Relaxed surfaces of La (Fm-3m)

Miller indices refer to the conventional cell with roughly a = 5.4 Å. A slab's termination, or an adsorbate's site, needn't be the most stable one. Unless it was free, the lattice is the bulk crystal's, which may come from another functional.

A (111) slab with C added as an adsorbate (CLa12), relaxed in RPBE with the first 6 atoms held:
13
Lattice="0 6.588 0 -5.7053 3.294 0 0 0 24.9568" pbc="T T F"
La 0 0 6.691
La -1.902 3.294 6.691
La -3.804 6.588 6.691
La -3.804 2.196 9.619
La 0 2.196 9.619
La -1.902 5.49 9.619
La -1.901 1.22 12.69
La -3.909 4.33 12.69
La -5.611 7.631 12.682
La -3.857 6.619 15.937
La -5.692 3.332 16
La -1.928 3.263 16
C -1.925 5.503 16.417

A (111) slab with C added as an adsorbate (CLa12), relaxed in RPBE with the first 6 atoms held:
13
Lattice="0 6.588 0 -5.7053 3.294 0 0 0 24.9568" pbc="T T F"
La 0 0 6.691
La -1.902 3.294 6.691
La -3.804 6.588 6.691
La -3.804 2.196 9.619
La 0 2.196 9.619
La -1.902 5.49 9.619
La -1.79 1.156 12.948
La 0 4.264 12.949
La -3.915 4.45 12.948
C 0 2.192 14.534
La 0 0.172 15.994
La -1.75 3.199 16
La -3.955 6.493 16

A (111) slab with CH3 added as an adsorbate (CH3La12), relaxed in RPBE with the first 6 atoms held:
16
Lattice="0 6.588 0 -5.7053 3.294 0 0 0 24.9568" pbc="T T F"
La 0 0 6.691
La -1.902 3.294 6.691
La -3.804 6.588 6.691
La -3.804 2.196 9.619
La 0 2.196 9.619
La -1.902 5.49 9.619
La -1.878 1.125 12.796
La -3.804 4.386 12.772
La -0.024 4.419 12.796
La -5.583 3.376 15.836
La -2.024 3.376 15.836
La -3.804 6.454 15.834
C -3.804 4.419 17.878
H -4.673 3.917 18.358
H -2.934 3.917 18.358
H -3.804 5.423 18.36

A (111) slab with CH3 added as an adsorbate (CH3La12), relaxed in RPBE with the first 6 atoms held:
16
Lattice="0 6.588 0 -5.7053 3.294 0 0 0 24.9568" pbc="T T F"
La 0 0 6.691
La -1.902 3.294 6.691
La -3.804 6.588 6.691
La -3.804 2.196 9.619
La 0 2.196 9.619
La -1.902 5.49 9.619
La -1.88 1.097 12.795
La -3.78 4.385 12.792
La -5.678 7.682 12.774
La -1.751 5.416 15.812
La -5.666 5.624 15.807
La -3.902 8.704 15.806
C 0 4.387 17.796
H -0.901 3.881 18.211
H -0.019 5.407 18.238
H -4.846 7.175 18.284

A (100) slab with C added as an adsorbate (CLa16), relaxed in RPBE with the first 8 atoms held:
17
Lattice="7.6071 0 0 0 7.6071 0 0 0 23.7086" pbc="T T F"
La 0 0 6.731
La 3.804 0 6.731
La 0 3.804 6.731
La 3.804 3.804 6.731
La 1.902 1.902 9.278
La 5.705 1.902 9.278
La 1.902 5.705 9.278
La 5.705 5.705 9.278
La 3.804 0 11.877
La 0 3.805 11.877
La 0 0 11.985
La 3.804 3.804 11.971
C 0 0 14.631
La 1.742 1.741 14.704
La 5.866 1.741 14.704
La 1.742 5.866 14.706
La 5.866 5.866 14.706

A (100) slab with CH3 added as an adsorbate (CH3La16), relaxed in RPBE with the first 8 atoms held:
20
Lattice="7.6071 0 0 0 7.6071 0 0 0 23.7086" pbc="T T F"
La 0 0 6.731
La 3.804 0 6.731
La 0 3.804 6.731
La 3.804 3.804 6.731
La 1.902 1.902 9.278
La 5.705 1.902 9.278
La 1.902 5.705 9.278
La 5.705 5.705 9.278
La 7.604 0.006 11.944
La 3.809 3.827 11.915
La 7.604 3.798 11.943
La 3.808 7.586 11.915
La 1.908 5.706 14.42
La 5.675 5.708 14.416
La 1.798 1.902 14.692
La 5.909 1.905 14.792
C 0.023 1.917 16.815
H 7.08 1.028 17.192
H 7.082 2.815 17.177
H 0.966 1.921 17.399

A (100) slab with CH3 added as an adsorbate (CH3La16), relaxed in RPBE with the first 8 atoms held:
20
Lattice="7.6071 0 0 0 7.6071 0 0 0 23.7086" pbc="T T F"
La 0 0 6.731
La 3.804 0 6.731
La 0 3.804 6.731
La 3.804 3.804 6.731
La 1.902 1.902 9.278
La 5.705 1.902 9.278
La 1.902 5.705 9.278
La 5.705 5.705 9.278
La 0.05 0.061 11.89
La 3.781 3.773 11.891
La 7.54 3.842 11.944
La 3.829 7.54 11.946
La 5.538 5.545 14.433
La 2.045 2.038 14.545
La 6.163 1.485 14.729
La 1.456 6.194 14.756
C 0.839 0.776 16.693
H 7.522 1.204 17.141
H 1.65 1.352 17.195
H 0.899 7.383 17.174
